Relaxed structures from a DFT study of these cases:
- the reaction Hf(acac)2* + F* + Hacac(g) → Hf(acac)3* + HF(g) at a top Hf atom (originally bonded to already come out onto the surface, 6.3 Å from its site, and has 6 F) on fluorinated monoclinic HfO2(-111), with 18.3 F per nm²
- the reaction Hf(acac)3* + F* → Hf vacancy + HfF(acac)3(g) at a top Hf atom (originally bonded to already come out onto the surface, 6.3 Å from its site, and has 6 F) on fluorinated monoclinic HfO2(-111), with 18.3 F per nm²
- the reaction Hf* + 4 F* → Hf vacancy + HfF4(g) at a top Hf atom (originally bonded to already come out onto the surface, 6.3 Å from its site, and has 6 F) on fluorinated monoclinic HfO2(-111), with 18.3 F per nm²
- the reaction Hf* + 4 F* + 3 Hacac(g) → Hf vacancy + HfF(acac)3(g) + 3 HF(g) at a top Hf atom (originally bonded to already come out onto the surface, 6.3 Å from its site, and has 6 F) on fluorinated monoclinic HfO2(-111), with 18.3 F per nm²
- the reaction Hf(acac)2* + F* + Sn(acac)2(g) → Hf(acac)3* + SnF(acac)(g) at a top Hf atom (originally bonded to already come out onto the surface, 6.3 Å from its site, and has 6 F) on fluorinated monoclinic HfO2(-111), with 18.3 F per nm²
- the reaction Hf* + 4 F* + 3 Sn(acac)2(g) → Hf vacancy + HfF(acac)3(g) + 3 SnF(acac)(g) at a top Hf atom (originally bonded to already come out onto the surface, 6.3 Å from its site, and has 6 F) on fluorinated monoclinic HfO2(-111), with 18.3 F per nm²
- a top Hf atom (originally bonded to already come out onto the surface, 6.3 Å from its site, and has 6 F) carrying 2 acac (the surface has 2 F fewer) on fluorinated monoclinic HfO2(-111), with 18.3 F per nm²
- a top Hf atom (originally bonded to already come out onto the surface, 6.3 Å from its site, and has 6 F) carrying 3 acac (the surface has 3 F fewer) on fluorinated monoclinic HfO2(-111), with 18.3 F per nm²

They can include metastable forms and reference structures, such as a clean host or a free molecule. Learned potentials proposed many of the starting structures, and made any amorphous part.

A slab (C15F45H21Hf36O54), relaxed in r2SCAN+rVV10 with the first 48 atoms held:
171
Lattice="11.8704 0 0 -4.9449 11.0328 0 0 0 30" pbc="T T F"
F 9.338 1.95 6.002
F 3.736 5.632 6
F -1.868 9.308 6
F 6.496 1.331 6.55
F 0.893 5.012 6.549
F 7.156 8.689 6.55
F 2.478 2.904 6.79
F 8.741 6.584 6.793
F 3.136 10.257 6.793
F -0.059 2.375 6.91
F 6.208 6.051 6.912
F 0.603 9.726 6.913
F 7.902 3.656 7.112
F 2.297 7.333 7.113
F -3.308 11.009 7.113
F 10.588 0.273 7.436
F 4.982 3.952 7.436
F -0.624 7.63 7.437
O 4.238 0.622 7.831
Hf 9.644 2.478 7.787
O -1.368 4.301 7.831
Hf 4.039 6.155 7.787
O 4.898 7.978 7.832
Hf -1.566 9.832 7.787
Hf 6.326 0.195 8.047
Hf 0.721 3.875 8.045
Hf 6.986 7.552 8.046
Hf 3.796 2.488 8.232
Hf -1.809 6.166 8.234
Hf 4.457 9.844 8.233
F 8.348 0.873 8.5
F 2.743 4.551 8.499
F -2.862 8.229 8.502
Hf 0.484 0.349 8.714
Hf 6.749 4.027 8.713
Hf 1.143 7.705 8.713
F 1.806 2.053 8.871
O 5.873 2.157 8.941
F 8.072 5.729 8.873
O 0.267 5.835 8.941
F 2.467 9.407 8.875
O 6.533 9.512 8.942
O -0.677 2.062 9.205
O 5.588 5.74 9.205
O -0.017 9.419 9.206
O 8.494 3.226 9.455
O 2.889 6.904 9.455
O -2.716 10.583 9.456
O 3.805 2.912 10.181
O -1.797 6.58 10.167
O 4.478 10.296 10.167
O 6.611 0.191 10.499
O 1.005 3.87 10.498
O 7.252 7.557 10.483
O 0.209 0.264 10.807
O 6.48 3.943 10.815
O 0.883 7.618 10.819
Hf 5.487 1.984 11.114
Hf -0.11 5.653 11.094
Hf 6.153 9.336 11.104
O 4.201 0.423 11.233
O 4.853 7.775 11.239
Hf -0.264 2.308 11.254
O -1.381 4.086 11.292
Hf 5.97 5.992 11.293
Hf 0.368 9.685 11.308
Hf 8.542 3.502 11.518
Hf 2.933 7.15 11.485
Hf -2.678 10.858 11.515
O 9.666 1.695 11.613
O 4.024 5.36 11.567
O -1.57 9.051 11.552
Hf 8.382 0.114 11.729
Hf -2.856 7.486 11.714
Hf 2.786 3.742 11.782
O 1.746 1.847 12.043
O 8.006 5.548 12.001
O 2.445 9.206 12.02
O 7.244 1.907 12.292
O 1.638 5.582 12.317
O -3.971 9.277 12.31
O -1.181 6.539 12.616
O 5.079 10.151 12.647
O 4.482 2.836 12.692
F -0.187 2.618 13.331
O 5.972 6.339 13.359
O 0.471 10.07 13.355
O 8.719 3.688 13.608
O 3.229 7.318 13.633
O -2.28 10.982 13.595
O -3.221 7.338 13.833
O 8.047 0.03 13.943
O 2.397 3.666 13.922
F 0.762 7.507 14.005
Hf 7.683 5.402 14.102
Hf 2.154 9.153 14.087
O 0.182 0.073 14.253
Hf 1.446 1.666 14.262
Hf 7.696 2.127 14.447
F -0.035 5.165 14.416
O 6.442 3.797 14.502
Hf 1.991 5.638 14.465
Hf -3.518 9.367 14.536
Hf -1.255 6.881 14.601
F 6.231 8.734 14.554
Hf 5.195 10.744 14.646
F 5.678 1.341 14.678
F 9.758 1.671 14.791
Hf 4.503 3.386 14.768
O -1.471 8.849 14.903
O 3.986 5.303 15.032
Hf 4.905 7.071 15.016
Hf -0.69 10.708 15.083
F 3.344 1.7 15.211
F 3.946 9.083 15.237
F 9.315 5.545 15.464
F 6.667 6.172 15.742
F 1.14 9.713 15.726
F 0.754 2.314 15.903
F 2.339 7.215 15.902
F -2.789 10.777 15.917
F 8.066 8.462 16.231
F 1.515 4.988 16.309
F -0.158 6.913 16.331
F 7.72 2.025 16.357
F 5.497 10.618 16.544
F 4.8 3.188 16.655
F 4.482 0.05 16.947
O 4.873 7.422 17.006
H 10.139 3.474 17.471
Hf 1.382 6.563 17.872
H 7.032 8.619 17.99
H 3.503 10.722 17.973
O 3.146 5.472 18.056
O 2.323 8.415 18.083
H -2.511 9.365 18.14
H 1.782 11.024 18.129
C 5.366 7.322 18.192
C 9.812 3.969 18.39
H 8.731 4.087 18.377
O -0.054 5.194 18.456
C -1.338 5.27 18.513
H 5.589 9.368 18.608
H 8.767 6.443 18.741
C -2.024 6.47 18.681
O -0.122 7.861 18.667
C 6.192 8.459 18.667
C 2.663 10.661 18.669
C -1.376 7.71 18.807
C 4.114 5.285 18.859
H 4.194 3.201 18.976
C 5.143 6.222 19.014
C -2.147 8.958 19.089
C 2.418 9.244 19.053
H 10.105 3.311 19.212
H 7.792 0.269 19.529
H -1.488 9.702 19.531
C 4.076 4.038 19.671
H 6.533 8.306 19.689
H -3.009 8.77 19.725
H 5.775 6.126 19.887
O 1.812 6.573 19.968
H 3.094 3.94 20.138
H 4.866 4.001 20.418
C 2.314 8.848 20.388
C 2.069 7.527 20.773
H 2.479 9.587 21.159
C 2.111 7.144 22.221
H 2.873 6.374 22.362
H 1.154 6.698 22.501
H 2.326 7.989 22.87

A slab (C15F45H21Hf36O54), relaxed in r2SCAN+rVV10 with the first 48 atoms held:
171
Lattice="11.8704 0 0 -4.9449 11.0328 0 0 0 30" pbc="T T F"
F 9.338 1.95 6.002
F 3.736 5.632 6
F -1.868 9.308 6
F 6.496 1.331 6.55
F 0.893 5.012 6.549
F 7.156 8.689 6.55
F 2.478 2.904 6.79
F 8.741 6.584 6.793
F 3.136 10.257 6.793
F -0.059 2.375 6.91
F 6.208 6.051 6.912
F 0.603 9.726 6.913
F 7.902 3.656 7.112
F 2.297 7.333 7.113
F -3.308 11.009 7.113
F 10.588 0.273 7.436
F 4.982 3.952 7.436
F -0.624 7.63 7.437
O 4.238 0.622 7.831
Hf 9.644 2.478 7.787
O -1.368 4.301 7.831
Hf 4.039 6.155 7.787
O 4.898 7.978 7.832
Hf -1.566 9.832 7.787
Hf 6.326 0.195 8.047
Hf 0.721 3.875 8.045
Hf 6.986 7.552 8.046
Hf 3.796 2.488 8.232
Hf -1.809 6.166 8.234
Hf 4.457 9.844 8.233
F 8.348 0.873 8.5
F 2.743 4.551 8.499
F -2.862 8.229 8.502
Hf 0.484 0.349 8.714
Hf 6.749 4.027 8.713
Hf 1.143 7.705 8.713
F 1.806 2.053 8.871
O 5.873 2.157 8.941
F 8.072 5.729 8.873
O 0.267 5.835 8.941
F 2.467 9.407 8.875
O 6.533 9.512 8.942
O -0.677 2.062 9.205
O 5.588 5.74 9.205
O -0.017 9.419 9.206
O 8.494 3.226 9.455
O 2.889 6.904 9.455
O -2.716 10.583 9.456
O 3.804 2.909 10.181
O -1.794 6.587 10.168
O 4.476 10.299 10.171
O 6.613 0.187 10.505
O 1.006 3.874 10.505
O 7.259 7.558 10.484
O 0.212 0.268 10.807
O 6.48 3.943 10.814
O 0.88 7.62 10.819
Hf 5.489 1.982 11.112
Hf -0.116 5.653 11.098
Hf 6.155 9.338 11.102
O 4.205 0.419 11.237
O 4.858 7.778 11.213
Hf -0.269 2.307 11.254
O -1.387 4.082 11.271
Hf 5.968 5.995 11.289
Hf 0.376 9.682 11.326
Hf 8.54 3.5 11.52
Hf 2.934 7.164 11.474
Hf -2.674 10.854 11.513
O 9.666 1.692 11.629
O 4.023 5.362 11.558
O -1.562 9.043 11.569
Hf 8.375 0.105 11.745
Hf -2.857 7.484 11.717
Hf 2.786 3.754 11.778
O 1.75 1.849 12.048
O 8.002 5.551 12.004
O 2.442 9.205 12.044
O 7.242 1.908 12.294
O 1.635 5.593 12.322
O -3.967 9.283 12.309
O -1.212 6.485 12.632
O 4.482 2.839 12.688
O 5.087 10.147 12.65
F -0.177 2.653 13.324
O 5.97 6.348 13.355
O 0.479 10.08 13.377
O 8.718 3.691 13.607
O 3.285 7.304 13.567
O -2.265 10.986 13.592
O -3.218 7.358 13.842
O 2.414 3.703 13.92
F 0.704 7.529 13.886
O 8.055 0.037 13.956
Hf 7.681 5.412 14.098
Hf 2.141 9.116 14.137
O 0.189 0.102 14.224
Hf 1.462 1.679 14.234
Hf 2.01 5.707 14.449
Hf 7.697 2.134 14.451
O 6.439 3.821 14.487
F 0.01 5.199 14.501
Hf -3.514 9.386 14.543
Hf -1.265 6.899 14.611
F 6.252 8.74 14.564
Hf 5.204 10.766 14.631
F 5.679 1.366 14.678
Hf 4.5 3.411 14.745
F 9.76 1.686 14.824
O -1.461 8.865 14.927
Hf 4.898 7.088 15.006
O 3.978 5.333 15.07
Hf -0.684 10.732 15.082
F 3.349 1.723 15.198
F 3.99 9.1 15.21
F 9.3 5.551 15.452
F 2.247 7.441 15.648
F 6.65 6.216 15.751
F 1.169 9.816 15.757
F 0.773 2.397 15.859
F -2.815 10.832 15.901
F -3.787 8.496 16.244
F 7.715 2.102 16.365
F 1.649 5.059 16.388
F -0.233 6.851 16.398
F 5.573 10.571 16.518
F 4.829 3.181 16.621
F 4.431 0.071 16.962
O 4.557 7.342 17.022
H 6.745 8.539 17.795
H -0.292 1.42 17.93
H 7.874 5.52 17.921
H 8.428 3.865 18.062
Hf 0.67 5.815 18.102
O 1.6 7.64 18.135
C 4.679 8.074 18.073
O -1.418 5.614 18.168
H 1.287 0.668 18.263
O 0.401 3.79 18.489
H 5.097 4.938 18.492
C 0.582 1.437 18.577
C 1.208 2.79 18.568
C 8.299 4.796 18.622
C 6.066 8.246 18.596
H 0.808 10.131 18.59
H 3.209 2.057 18.708
C 2.585 2.94 18.715
C 2.237 8.589 18.692
C 3.633 8.721 18.738
C 3.18 4.182 18.934
O 2.536 5.291 18.922
H 6.406 7.269 18.957
C -2.24 5.281 19.082
H 5.136 3.334 19.243
C 4.635 4.298 19.248
H 7.611 4.626 19.447
H 6.113 8.962 19.412
H 3.974 9.473 19.437
C 1.387 9.617 19.366
H 0.254 1.216 19.598
H 1.967 10.349 19.922
H 0.671 9.117 20.022
O 0.243 6.266 20.112
H 4.749 4.791 20.217
C -1.927 5.393 20.443
C -0.721 5.929 20.887
H 9.191 5.133 21.172
C -0.481 6.172 22.344
H -0.244 7.227 22.496
H 0.396 5.603 22.659
H -1.336 5.898 22.958

A slab (C15F45H21Hf36O54), relaxed in r2SCAN+rVV10 with the first 48 atoms held:
171
Lattice="11.8704 0 0 -4.9449 11.0328 0 0 0 30" pbc="T T F"
F 9.338 1.95 6.002
F 3.736 5.632 6
F -1.868 9.308 6
F 6.496 1.331 6.55
F 0.893 5.012 6.549
F 7.156 8.689 6.55
F 2.478 2.904 6.79
F 8.741 6.584 6.793
F 3.136 10.257 6.793
F -0.059 2.375 6.91
F 6.208 6.051 6.912
F 0.603 9.726 6.913
F 7.902 3.656 7.112
F 2.297 7.333 7.113
F -3.308 11.009 7.113
F 10.588 0.273 7.436
F 4.982 3.952 7.436
F -0.624 7.63 7.437
O 4.238 0.622 7.831
Hf 9.644 2.478 7.787
O -1.368 4.301 7.831
Hf 4.039 6.155 7.787
O 4.898 7.978 7.832
Hf -1.566 9.832 7.787
Hf 6.326 0.195 8.047
Hf 0.721 3.875 8.045
Hf 6.986 7.552 8.046
Hf 3.796 2.488 8.232
Hf -1.809 6.166 8.234
Hf 4.457 9.844 8.233
F 8.348 0.873 8.5
F 2.743 4.551 8.499
F -2.862 8.229 8.502
Hf 0.484 0.349 8.714
Hf 6.749 4.027 8.713
Hf 1.143 7.705 8.713
F 1.806 2.053 8.871
O 5.873 2.157 8.941
F 8.072 5.729 8.873
O 0.267 5.835 8.941
F 2.467 9.407 8.875
O 6.533 9.512 8.942
O -0.677 2.062 9.205
O 5.588 5.74 9.205
O -0.017 9.419 9.206
O 8.494 3.226 9.455
O 2.889 6.904 9.455
O -2.716 10.583 9.456
O 3.803 2.905 10.183
O -1.796 6.578 10.168
O 4.476 10.296 10.17
O 6.611 0.19 10.502
O 1.005 3.872 10.507
O 7.256 7.557 10.484
O 0.21 0.265 10.807
O 6.479 3.941 10.816
O 0.88 7.619 10.819
Hf 5.487 1.983 11.116
Hf -0.112 5.653 11.097
Hf 6.155 9.336 11.103
O 4.204 0.419 11.244
O 4.858 7.777 11.223
Hf -0.269 2.307 11.252
O -1.385 4.085 11.289
Hf 5.966 5.995 11.296
Hf 0.373 9.682 11.319
Hf 8.538 3.5 11.521
Hf 2.935 7.16 11.476
Hf -2.675 10.85 11.512
O 9.662 1.693 11.616
O 4.021 5.361 11.555
O -1.568 9.045 11.555
Hf 8.378 0.106 11.738
Hf -2.858 7.48 11.715
Hf 2.791 3.748 11.784
O 1.748 1.843 12.044
O 7.997 5.549 12.004
O 2.441 9.207 12.03
O 7.24 1.902 12.301
O 1.641 5.595 12.32
O -3.97 9.275 12.313
O -1.188 6.523 12.622
O 4.489 2.843 12.695
O 5.087 10.153 12.651
F -0.187 2.621 13.325
O 5.952 6.332 13.368
O 0.477 10.056 13.371
O 8.697 3.688 13.607
O 3.263 7.323 13.582
O -2.274 10.975 13.595
O -3.223 7.332 13.834
O 8.048 0.021 13.949
O 2.403 3.678 13.917
F 0.739 7.504 14.012
Hf 7.657 5.403 14.103
Hf 2.156 9.124 14.117
Hf 1.457 1.665 14.232
O 0.189 0.076 14.257
Hf 7.689 2.118 14.45
F -0.014 5.171 14.427
Hf 2.008 5.681 14.447
Hf -3.515 9.363 14.538
O 6.439 3.792 14.554
Hf -1.27 6.869 14.608
F 6.23 8.734 14.571
Hf 5.198 10.752 14.644
F 5.667 1.344 14.681
F 9.757 1.678 14.785
Hf 4.493 3.387 14.778
O -1.459 8.833 14.911
O 3.98 5.307 15.041
Hf 4.873 7.084 15.049
Hf -0.688 10.699 15.088
F 3.335 1.698 15.207
F 3.964 9.102 15.249
F 9.289 5.532 15.463
F 1.152 9.733 15.745
F 6.645 6.19 15.753
F 2.394 7.294 15.773
F 0.753 2.33 15.872
F -2.783 10.768 15.918
F -3.778 8.44 16.215
F 1.541 4.932 16.295
F 7.717 1.952 16.362
F -0.261 6.755 16.408
F 5.502 10.634 16.552
F 4.718 3.214 16.681
F 4.479 0.08 16.948
O 4.835 7.409 17.056
H 8.195 5.357 17.754
H 2.884 9.792 18.029
H -0.116 0.697 18.128
H 7.92 3.631 18.124
Hf 0.793 5.806 18.053
H 7.396 7.894 18.051
H 1.54 1.35 18.229
H 9.837 2.187 18.247
C 5.399 7.189 18.198
C 10.501 3.037 18.32
C -1.918 4.31 18.343
O 2.873 5.732 18.28
O 1.063 7.855 18.316
H 6.212 9.135 18.321
H 1.28 10.444 18.292
C 8.477 4.525 18.4
O -1.195 5.383 18.359
C 0.009 2.808 18.463
O 0.869 3.75 18.526
C 0.529 1.419 18.626
C 6.485 8.118 18.61
C 2.1 9.915 18.784
C 3.871 5.369 18.973
C 5.046 6.135 19.03
H 3.826 3.284 19.058
C 1.647 8.562 19.206
H 8.209 4.812 19.422
H 2.492 10.497 19.615
H 0.562 1.181 19.695
H 6.682 8.055 19.678
C 3.763 4.113 19.772
H 5.723 5.924 19.846
O 0.872 5.966 20.16
H 2.79 4.043 20.256
H 4.574 4.015 20.492
C 1.846 8.092 20.51
C 1.405 6.84 20.931
H 2.309 8.749 21.231
H 2.156 5.538 22.429
C 1.53 6.432 22.366
H 0.544 6.153 22.744
H 1.953 7.217 22.987

A slab (C15F45H21Hf36O54), relaxed in r2SCAN+rVV10 with the first 48 atoms held:
171
Lattice="11.8704 0 0 -4.9449 11.0328 0 0 0 30" pbc="T T F"
F 9.338 1.95 6.002
F 3.736 5.632 6
F -1.868 9.308 6
F 6.496 1.331 6.55
F 0.893 5.012 6.549
F 7.156 8.689 6.55
F 2.478 2.904 6.79
F 8.741 6.584 6.793
F 3.136 10.257 6.793
F -0.059 2.375 6.91
F 6.208 6.051 6.912
F 0.603 9.726 6.913
F 7.902 3.656 7.112
F 2.297 7.333 7.113
F -3.308 11.009 7.113
F 10.588 0.273 7.436
F 4.982 3.952 7.436
F -0.624 7.63 7.437
O 4.238 0.622 7.831
Hf 9.644 2.478 7.787
O -1.368 4.301 7.831
Hf 4.039 6.155 7.787
O 4.898 7.978 7.832
Hf -1.566 9.832 7.787
Hf 6.326 0.195 8.047
Hf 0.721 3.875 8.045
Hf 6.986 7.552 8.046
Hf 3.796 2.488 8.232
Hf -1.809 6.166 8.234
Hf 4.457 9.844 8.233
F 8.348 0.873 8.5
F 2.743 4.551 8.499
F -2.862 8.229 8.502
Hf 0.484 0.349 8.714
Hf 6.749 4.027 8.713
Hf 1.143 7.705 8.713
F 1.806 2.053 8.871
O 5.873 2.157 8.941
F 8.072 5.729 8.873
O 0.267 5.835 8.941
F 2.467 9.407 8.875
O 6.533 9.512 8.942
O -0.677 2.062 9.205
O 5.588 5.74 9.205
O -0.017 9.419 9.206
O 8.494 3.226 9.455
O 2.889 6.904 9.455
O -2.716 10.583 9.456
O 3.803 2.905 10.184
O -1.796 6.578 10.168
O 4.476 10.296 10.17
O 6.61 0.19 10.502
O 1.005 3.873 10.507
O 7.255 7.557 10.483
O 0.21 0.265 10.807
O 6.479 3.94 10.816
O 0.88 7.619 10.819
Hf 5.486 1.983 11.116
Hf -0.112 5.653 11.097
Hf 6.154 9.336 11.103
O 4.204 0.419 11.244
O 4.858 7.777 11.224
Hf -0.269 2.307 11.252
O -1.386 4.085 11.288
Hf 5.965 5.995 11.296
Hf 0.372 9.682 11.32
Hf 8.538 3.5 11.521
Hf 2.934 7.161 11.477
Hf -2.675 10.85 11.512
O 9.662 1.693 11.616
O 4.021 5.361 11.554
O -1.568 9.044 11.555
Hf 8.377 0.105 11.738
Hf -2.858 7.48 11.715
Hf 2.791 3.749 11.785
O 1.748 1.844 12.044
O 7.997 5.549 12.004
O 2.441 9.206 12.031
O 7.239 1.901 12.302
O 1.641 5.595 12.321
O -3.97 9.275 12.31
O -1.189 6.522 12.622
O 4.489 2.845 12.696
O 5.087 10.154 12.651
F -0.187 2.622 13.325
O 5.952 6.33 13.368
O 0.476 10.056 13.372
O 8.696 3.687 13.607
O 3.264 7.324 13.582
O -2.274 10.975 13.593
O -3.224 7.332 13.834
O 8.048 0.02 13.949
O 2.403 3.679 13.917
F 0.737 7.504 14.011
Hf 7.657 5.402 14.103
Hf 2.155 9.123 14.12
Hf 1.457 1.665 14.23
O 0.189 0.078 14.254
Hf 7.687 2.116 14.449
F -0.013 5.172 14.429
Hf 2.008 5.682 14.448
Hf -3.517 9.365 14.536
O 6.44 3.791 14.562
Hf -1.272 6.87 14.607
F 6.23 8.733 14.566
Hf 5.198 10.753 14.645
F 5.664 1.345 14.679
F 9.755 1.679 14.786
Hf 4.492 3.388 14.78
O -1.46 8.834 14.912
O 3.98 5.308 15.041
Hf 4.875 7.085 15.048
Hf -0.689 10.699 15.089
F 3.335 1.698 15.206
F 3.966 9.102 15.251
F 9.289 5.531 15.461
F 1.15 9.735 15.746
F 6.649 6.191 15.752
F 2.39 7.3 15.771
F 0.753 2.334 15.869
F -2.785 10.772 15.916
F -3.784 8.449 16.214
F 1.545 4.937 16.298
F 7.712 1.93 16.36
F -0.27 6.752 16.411
F 5.509 10.632 16.551
F 4.707 3.217 16.685
F 4.473 0.081 16.948
O 4.835 7.398 17.057
H 8.183 5.269 17.739
H -0.048 0.665 18.126
H 7.94 3.533 18.084
Hf 0.773 5.794 18.053
H 7.45 7.726 18.069
H 2.863 9.78 18.072
H 1.597 1.349 18.212
H 9.881 2.121 18.236
C 5.41 7.164 18.192
H 6.35 9.062 18.227
C 10.529 2.983 18.308
C 9.957 4.246 18.32
O -1.21 5.332 18.33
O 2.852 5.749 18.3
O 1.03 7.845 18.325
H 1.253 10.429 18.299
C 8.478 4.434 18.374
C 0.041 2.78 18.453
O 0.883 3.737 18.519
C 0.587 1.401 18.616
C 6.541 8.048 18.581
C 2.062 9.903 18.81
C 3.847 5.381 18.994
C 5.036 6.127 19.035
H 3.779 3.297 19.105
C 1.603 8.549 19.224
H 8.2 4.7 19.4
H 2.435 10.488 19.648
H 0.632 1.168 19.686
H 6.706 8.031 19.657
C 3.728 4.135 19.809
H 5.716 5.906 19.846
O 0.817 5.951 20.162
H 2.755 4.081 20.296
H 4.539 4.039 20.527
C 1.784 8.077 20.53
C 1.338 6.824 20.942
H 2.236 8.733 21.26
C 1.438 6.415 22.378
H 2.05 5.513 22.452
H 0.444 6.151 22.744
H 1.864 7.196 23.004
